Relaxed crystal structures

Zn2BPN4 (I-4), relaxed in r2SCAN:
{"group": "I-4", "cell": {"a": 4.339, "c": 7.602}, "sites": [["Zn", "2a", 0, 0, 0], ["Zn", "2c", 0, 0.5, 0.25], ["B", "2d", 0, 0.5, 0.75], ["P", "2b", 0, 0, 0.5], ["N", "8g", 0.3281, 0.2428, 0.1276]]}

Zn2BeWN4 (I-4), relaxed in r2SCAN:
{"group": "I-4", "cell": {"a": 4.502, "c": 8.636}, "sites": [["Zn", "2a", 0, 0, 0], ["Zn", "2c", 0, 0.5, 0.25], ["Be", "2d", 0, 0.5, 0.75], ["W", "2b", 0, 0, 0.5], ["N", "8g", 0.2907, 0.2402, 0.1289]]}

Zn2AlVN4 (I-4), relaxed in r2SCAN:
{"group": "I-4", "cell": {"a": 4.513, "c": 8.757}, "sites": [["Zn", "2a", 0, 0, 0], ["Zn", "2c", 0, 0.5, 0.25], ["Al", "2d", 0, 0.5, 0.75], ["V", "2b", 0, 0, 0.5], ["N", "8g", 0.2857, 0.2565, 0.1222]]}

ZnSiN2 (Pca21), relaxed in r2SCAN:
{"group": "Pca2_1", "cell": {"a": 5.216, "b": 6.27, "c": 10.027}, "sites": [["Si", "4a", 0.8913, 0.8748, 0], ["Si", "4a", 0.2405, 0.3752, 0.249], ["Zn", "4a", 0.8982, 0.3765, -0.0014], ["Zn", "4a", 0.2395, 0.8733, 0.2498], ["N", "4a", 0.8749, 0.8477, 0.1734], ["N", "4a", 0.9215, 0.4037, 0.2004], ["N", "4a", 0.2428, 0.3476, 0.4222], ["N", "4a", 0.2874, 0.9016, 0.4523]]}
